Relaxed point defects in P2Hg4Se3 (P2221)

Each is one defect in a periodic cell, named by the atoms that it adds and removes. Nearby atoms may have rearranged, and its site needn't be the most stable one. Unless it was free, the lattice is the bulk crystal's, which may come from another functional.

Se in place of one Hg atom (Hg31P16Se25, charge -2), loosely relaxed in r2SCAN:
72
Lattice="0 11.9602 0 0 5.9801 -11.3977 -14.1748 0 0" pbc="T T T"
Se -13.664 8.875 -11.374
Hg -5.682 8.966 -11.394
Hg -13.091 14.974 -11.386
Hg -5.698 14.959 -11.396
Hg -3.005 6.048 -11.275
P -13.323 6.635 -10.548
P -13.217 12.691 -10.509
Se -10.384 10.137 -10.167
Se -10.388 16.116 -10.129
Se -7.055 7.266 -9.952
Se -3.729 10.107 -9.856
Se -7.04 13.253 -9.943
Se -3.775 16.057 -9.816
P -0.992 6.605 -9.37
P -0.981 12.658 -9.438
Hg -11.371 6.148 -8.779
Hg -0.908 9.018 -8.733
Hg -8.454 9.105 -8.684
Hg -11.162 12.012 -8.628
Hg -8.483 15.005 -8.621
Hg -5.17 5.927 -8.477
Hg -5.085 11.956 -8.524
Hg -1.135 14.925 -8.465
P -0.947 11.265 -7.67
P -0.975 5.271 -7.566
Se -3.798 7.796 -7.261
Se -3.772 13.827 -7.204
Se -7.162 4.707 -7.1
Se -10.401 7.838 -7.105
Se -7.06 10.672 -7.114
Se -10.376 13.818 -7.009
P -13.168 5.301 -6.595
P -13.177 11.292 -6.615
Hg -12.965 3.005 -5.663
Hg -5.716 3.086 -5.651
Hg -9.198 5.983 -5.7
Hg -2.796 5.977 -5.694
Hg -5.703 8.883 -5.746
Hg -12.99 8.969 -5.735
Hg -9.03 11.937 -5.72
Hg -2.841 11.989 -5.673
P -13.168 6.664 -4.817
P -13.164 12.634 -4.811
Se -10.391 10.089 -4.393
Se -10.411 4.146 -4.28
Se -7.143 7.241 -4.313
Se -7.071 13.237 -4.305
Se -3.778 10.107 -4.189
Se -3.808 4.157 -4.137
P -0.971 6.695 -3.835
P -0.933 12.683 -3.751
Hg -1.135 9.014 -2.966
Hg -5.157 6.043 -2.906
Hg -5.094 12.001 -2.883
Hg -8.462 2.861 -2.754
Hg -8.481 8.898 -2.806
Hg -11.144 11.928 -2.803
Hg -0.894 2.969 -2.681
Hg -11.43 5.806 -2.582
P -0.972 5.368 -2.01
P -1.002 11.285 -1.987
Se -3.769 7.865 -1.572
Se -3.722 1.854 -1.536
Se -7.046 4.672 -1.462
Se -7.039 10.657 -1.478
Se -10.36 7.806 -1.269
Se -10.373 1.819 -1.242
P -13.236 11.256 -0.923
P -13.314 5.307 -0.841
Hg -2.988 5.938 -0.088
Hg -8.931 5.97 -0.013
Hg -8.933 11.943 -0.029

Se in place of one P atom (Hg32P15Se25, charge +1), loosely relaxed in r2SCAN:
72
Lattice="0 11.9602 0 0 5.9801 -11.3977 -14.1748 0 0" pbc="T T T"
Hg -9.037 12.007 -11.376
Hg -3.033 11.974 -11.328
Hg -8.929 17.757 -11.277
Se -13.267 6.717 -10.647
P -13.242 12.636 -10.507
Se -10.487 16.042 -10.052
Se -7.055 7.238 -9.966
Se -10.253 10.125 -9.964
Se -7.063 13.239 -9.971
Se -3.78 10.058 -9.827
Se -3.759 16.035 -9.841
P -1.043 6.628 -9.388
P -0.999 12.647 -9.418
Hg -11.268 12.009 -8.565
Hg -5.114 5.931 -8.517
Hg -1.087 8.948 -8.523
Hg -5.114 11.945 -8.542
Hg -8.466 14.861 -8.507
Hg -1.085 14.958 -8.515
Hg -10.835 5.911 -8.399
Hg -8.313 8.86 -8.383
P -0.955 5.297 -7.594
P -1.007 11.265 -7.643
Se -3.774 13.829 -7.258
Se -3.771 7.809 -7.237
Se -7.119 4.696 -7.147
Se -7.075 10.726 -7.082
Se -10.431 13.823 -6.971
Se -10.343 7.84 -6.9
P -13.174 5.304 -6.559
P -13.229 11.267 -6.603
Hg -13.073 3.008 -5.65
Hg -2.997 5.966 -5.656
Hg -13.114 8.976 -5.671
Hg -5.712 8.963 -5.717
Hg -9.096 11.935 -5.696
Hg -3.009 11.967 -5.703
Hg -5.729 14.953 -5.738
Hg -8.931 5.974 -5.562
P -13.244 6.665 -4.791
P -13.248 12.635 -4.819
Se -10.413 10.059 -4.403
Se -10.426 4.163 -4.329
Se -7.121 13.238 -4.308
Se -7.032 7.278 -4.216
Se -3.806 10.107 -4.15
Se -3.8 4.069 -4.148
P -1.027 6.638 -3.766
P -1.022 12.647 -3.784
Hg -8.366 3.117 -2.97
Hg -1.109 2.987 -2.869
Hg -11.23 6.141 -2.901
Hg -1.203 8.945 -2.901
Hg -8.453 9 -2.852
Hg -11.371 11.91 -2.915
Hg -5.126 12.047 -2.922
Hg -5.079 5.951 -2.822
P -1.031 5.284 -1.96
P -1.083 11.254 -2.02
Se -3.772 1.885 -1.539
Se -3.767 7.835 -1.518
Se -7.054 10.71 -1.461
Se -10.247 1.679 -1.37
Se -7.09 4.739 -1.409
Se -10.369 7.895 -1.262
P -13.25 5.444 -0.984
P -13.305 11.198 -1.032
Hg -12.072 3.328 -0.527
Hg -5.74 3.02 -0.001
Hg -13.145 8.94 -0.038
Hg -5.741 8.988 -0.01
Hg -3.177 11.938 -0.008

Se in place of one P atom (Hg32P15Se25, charge -1), loosely relaxed in r2SCAN:
72
Lattice="0 11.9602 0 0 5.9801 -11.3977 -14.1748 0 0" pbc="T T T"
Hg -12.471 8.968 -11.358
Hg -2.944 11.959 -11.362
Hg -5.655 8.9 -11.347
Hg -5.719 14.985 -11.344
P -13.216 12.606 -10.544
Se -13.346 6.778 -10.167
Se -10.476 16.114 -10.138
Se -7.097 7.206 -9.982
Se -10.265 10.16 -10.021
Se -7.05 13.27 -9.911
Se -3.653 16.13 -9.918
Se -3.723 10.088 -9.816
P -0.947 12.717 -9.425
P -1.145 6.83 -9.072
Hg -8.492 15.077 -8.651
Hg -5.071 5.954 -8.606
Hg -11.298 12.064 -8.646
Hg -11.109 6.008 -8.521
Hg -8.378 8.88 -8.46
Hg -5.059 11.955 -8.513
Hg -1.072 15.056 -8.517
Hg -1.227 9.097 -8.206
P -0.954 11.447 -7.571
P -0.99 5.353 -7.427
Se -3.79 13.885 -7.253
Se -7.082 10.736 -7.166
Se -7.089 4.733 -7.146
Se -3.889 7.802 -7.148
Se -10.434 13.882 -7.074
Se -10.373 7.844 -6.946
P -13.167 11.323 -6.581
P -13.179 5.349 -6.496
Hg -9.051 12.078 -5.795
Hg -5.763 3.003 -5.718
Hg -2.953 5.918 -5.652
Hg -5.871 8.949 -5.707
Hg -2.903 12.049 -5.672
Hg -13.013 3.036 -5.649
Hg -9.02 5.976 -5.649
Hg -13.063 9.006 -5.645
P -13.166 12.681 -4.807
P -13.195 6.698 -4.713
Se -10.21 10.092 -4.575
Se -10.409 4.152 -4.334
Se -7.119 13.263 -4.268
Se -7.091 7.219 -4.2
Se -3.905 10.147 -4.245
Se -3.82 4.066 -4.114
P -0.963 12.635 -3.832
P -0.993 6.586 -3.744
Hg -1.379 8.901 -3.026
Hg -1.158 2.954 -2.866
Hg -8.403 9.071 -2.884
Hg -11.456 11.622 -2.942
Hg -5.134 12.036 -2.874
Hg -8.436 3.064 -2.847
Hg -5.113 5.959 -2.82
Hg -11.327 5.951 -2.745
P -0.916 11.142 -2.158
P -0.987 5.237 -1.928
Se -10.448 1.71 -1.508
Se -3.728 1.844 -1.511
Se -3.786 7.829 -1.505
Se -7.029 4.664 -1.356
Se -7.049 10.726 -1.395
Se -10.302 7.842 -1.333
P -13.142 10.973 -1.25
P -13.225 5.209 -0.887
Hg -13.035 8.705 -0.452
Hg -2.725 11.727 -0.303
Hg -9.089 11.968 -0.058
Hg -8.948 6.035 -0.01
